Relaxed crystal structures

Dy2S3 (Pnma), relaxed in HSE06+D3:
{"group": "Pnma", "cell": {"a": 10.483, "b": 3.806, "c": 10.216}, "sites": [["Dy", "4c", 0.011, 0.25, 0.1873], ["Dy", "4c", 0.1935, 0.25, 0.5031], ["S", "4c", 0.1198, 0.25, 0.9445], ["S", "4c", 0.2717, 0.25, 0.1995], ["S", "4c", 0.4544, 0.25, 0.8744]]}
